Relaxed surfaces of ErGe2Fe3 (P6/mmm)

Miller indices refer to the conventional cell with roughly a = 5.1 Å, c = 4.0 Å. A slab's termination, or an adsorbate's site, needn't be the most stable one. Unless it was free, the lattice is the bulk crystal's, which may come from another functional.

A (20-21) slab with H added as an adsorbate (12 Er, 36 Fe, 24 Ge and 1 H atoms, net moment 0.1 μB), relaxed in r2SCAN with the first 37 atoms held:
73
Lattice="9.3862 0 0 -2.8618 9.9627 0 0 0 26.9604" pbc="T T F"
Er 0.211 0.064 6.674
Ge 3.107 3.569 6.93
Ge 1.734 8.605 6.928
Ge 7.876 2.354 7.439
Fe 0.845 2.86 7.449
Ge 6.506 7.175 7.438
Fe -0.595 7.999 7.445
Fe 6.23 0.41 7.5
Fe 5.427 2.912 7.479
Fe 4.711 5.4 7.472
Fe 4.068 7.936 7.495
Er 1.923 5.955 8.299
Er 3.369 0.957 8.361
Ge 6.581 4.586 8.871
Ge 5.089 9.551 9.03
Fe 0.189 1.415 9.291
Fe -0.528 3.875 9.269
Fe 4.175 3.902 9.31
Fe -1.253 6.399 9.262
Fe -1.95 8.866 9.284
Fe 2.733 8.868 9.342
Ge 1.844 3.239 9.633
Ge 0.415 8.195 9.647
Er 6.553 1.903 10.24
Er 5.123 6.844 10.235
Ge 1.828 0.523 10.924
Ge 0.412 5.512 10.885
Fe 7.447 4.837 11.234
Fe 3.439 2.34 11.284
Fe 2.729 4.839 11.288
Fe 2.02 7.309 11.295
Fe 1.295 9.805 11.291
Fe 6.011 9.814 11.274
Ge 5.082 4.158 11.584
Ge 3.651 9.136 11.602
Er 0.399 2.815 12.225
Er -1.028 7.788 12.236
Ge 5.105 1.465 12.861
Ge 3.676 6.452 12.874
Fe 2.75 0.793 13.194
Fe 7.455 0.796 13.169
Fe 6.727 3.296 13.169
Fe 1.318 5.767 13.241
Fe 6.027 5.764 13.175
Fe 5.322 8.263 13.174
Ge 0.407 0.117 13.53
Ge -1.043 5.093 13.572
Er 3.626 3.761 14.209
Er 2.186 8.692 14.22
Ge 8.33 2.416 14.802
Ge 6.918 7.357 14.826
Fe 6.018 1.73 15.124
Fe 4.581 6.7 15.141
Fe 1.311 1.739 15.163
Fe 0.61 4.2 15.189
Fe -0.093 6.726 15.199
Fe -0.809 9.191 15.164
Ge 3.665 1.076 15.465
Ge 2.174 5.986 15.654
Er 5.379 9.646 16.06
Er 6.816 4.639 16.178
Fe 5.396 0.225 16.976
Fe -0.054 2.601 17.006
Fe 4.683 2.701 17.003
Ge 2.232 3.41 16.994
Fe 4.07 5.189 16.951
Fe -1.473 7.746 17.01
Fe 3.328 7.683 17.008
Ge 0.88 8.276 17.018
Ge 7.034 1.941 17.535
Ge 5.642 7.085 17.51
H 5.196 4.172 17.706
Er 1.965 0.572 17.778

A (20-21) slab with N added as an adsorbate (12 Er, 36 Fe, 24 Ge and 1 N atoms, net moment 0.5 μB), relaxed in r2SCAN with the first 37 atoms held:
73
Lattice="9.3862 0 0 -2.8618 9.9627 0 0 0 26.9604" pbc="T T F"
Er 0.211 0.064 6.674
Ge 3.107 3.569 6.93
Ge 1.734 8.605 6.928
Ge 7.876 2.354 7.439
Fe 0.845 2.86 7.449
Ge 6.506 7.175 7.438
Fe -0.595 7.999 7.445
Fe 6.23 0.41 7.5
Fe 5.427 2.912 7.479
Fe 4.711 5.4 7.472
Fe 4.068 7.936 7.495
Er 1.923 5.955 8.299
Er 3.369 0.957 8.361
Ge 6.581 4.586 8.871
Ge 5.089 9.551 9.03
Fe 0.189 1.415 9.291
Fe -0.528 3.875 9.269
Fe 4.175 3.902 9.31
Fe -1.253 6.399 9.262
Fe -1.95 8.866 9.284
Fe 2.733 8.868 9.342
Ge 1.844 3.239 9.633
Ge 0.415 8.195 9.647
Er 6.553 1.903 10.24
Er 5.123 6.844 10.235
Ge 1.828 0.523 10.924
Ge 0.412 5.512 10.885
Fe 7.447 4.837 11.234
Fe 3.439 2.34 11.284
Fe 2.729 4.839 11.288
Fe 2.02 7.309 11.295
Fe 1.295 9.805 11.291
Fe 6.011 9.814 11.274
Ge 5.082 4.158 11.584
Ge 3.651 9.136 11.602
Er 0.399 2.815 12.225
Er -1.028 7.788 12.236
Ge 5.104 1.471 12.869
Ge 3.676 6.444 12.88
Fe 2.758 0.794 13.193
Fe 7.46 0.798 13.167
Fe 6.725 3.299 13.177
Fe 1.32 5.772 13.248
Fe 6.023 5.758 13.183
Fe 5.322 8.262 13.176
Ge 0.42 0.12 13.51
Ge -1.05 5.094 13.572
Er 3.61 3.761 14.215
Er 2.197 8.691 14.231
Ge 8.329 2.419 14.803
Ge 6.917 7.345 14.825
Fe 1.31 1.74 15.149
Fe 6.02 1.722 15.134
Fe 4.572 6.712 15.148
Fe 0.62 4.201 15.179
Fe -0.09 6.739 15.184
Fe -0.81 9.181 15.157
Ge 3.653 1.051 15.476
Ge 2.147 6.009 15.707
Er 5.385 9.642 15.998
Er 7.026 4.698 16.327
Fe 5.431 0.205 16.981
Fe -0.04 2.581 16.996
Fe 4.657 2.684 16.977
Ge 2.209 3.42 16.997
Fe 4.029 5.164 16.978
Fe 3.343 7.739 16.983
Fe -1.474 7.76 16.999
Ge 0.882 8.257 17.017
Ge 7.091 1.866 17.531
Ge 5.625 7.174 17.513
N 5.38 4.191 17.605
Er 1.952 0.569 17.765

A (20-21) slab (12 Er, 36 Fe and 24 Ge atoms), relaxed in r2SCAN with the first 37 atoms held:
72
Lattice="9.3862 0 0 -2.8618 9.9627 0 0 0 26.9604" pbc="T T F"
Er 0.211 0.064 6.674
Ge 3.107 3.569 6.93
Ge 1.734 8.605 6.928
Ge 7.876 2.354 7.439
Fe 0.845 2.86 7.449
Ge 6.506 7.175 7.438
Fe -0.595 7.999 7.445
Fe 6.23 0.41 7.5
Fe 5.427 2.912 7.479
Fe 4.711 5.4 7.472
Fe 4.068 7.936 7.495
Er 1.923 5.955 8.299
Er 3.369 0.957 8.361
Ge 6.581 4.586 8.871
Ge 5.089 9.551 9.03
Fe 0.189 1.415 9.291
Fe -0.528 3.875 9.269
Fe 4.175 3.902 9.31
Fe -1.253 6.399 9.262
Fe -1.95 8.866 9.284
Fe 2.733 8.868 9.342
Ge 1.844 3.239 9.633
Ge 0.415 8.195 9.647
Er 6.553 1.903 10.24
Er 5.123 6.844 10.235
Ge 1.828 0.523 10.924
Ge 0.412 5.512 10.885
Fe 7.447 4.837 11.234
Fe 3.439 2.34 11.284
Fe 2.729 4.839 11.288
Fe 2.02 7.309 11.295
Fe 1.295 9.805 11.291
Fe 6.011 9.814 11.274
Ge 5.082 4.158 11.584
Ge 3.651 9.136 11.602
Er 0.399 2.815 12.225
Er -1.028 7.788 12.236
Ge 5.106 1.467 12.859
Ge 3.675 6.445 12.876
Fe 2.746 0.79 13.188
Fe 7.461 0.798 13.17
Fe 6.736 3.295 13.166
Fe 1.309 5.767 13.227
Fe 6.028 5.764 13.174
Fe 5.317 8.264 13.178
Ge 0.404 0.119 13.536
Ge -1.042 5.091 13.576
Er 3.634 3.758 14.223
Er 2.202 8.7 14.218
Ge 8.342 2.409 14.813
Ge 6.914 7.364 14.826
Fe 6.022 1.735 15.121
Fe 4.582 6.702 15.149
Fe 1.32 1.738 15.175
Fe 0.622 4.206 15.201
Fe -0.101 6.727 15.195
Fe -0.819 9.188 15.168
Ge 3.667 1.052 15.434
Ge 2.178 6.019 15.584
Er 5.382 9.645 16.096
Er 6.831 4.647 16.161
Fe 5.389 0.229 16.962
Fe -0.035 2.6 17.015
Fe 4.687 2.668 16.969
Ge 2.248 3.426 17.021
Fe 4.048 5.202 16.988
Fe -1.475 7.746 17.013
Fe 3.331 7.691 16.982
Ge 0.881 8.251 17.019
Ge 7.021 1.998 17.534
Ge 5.648 7.034 17.531
Er 2.022 0.576 17.79
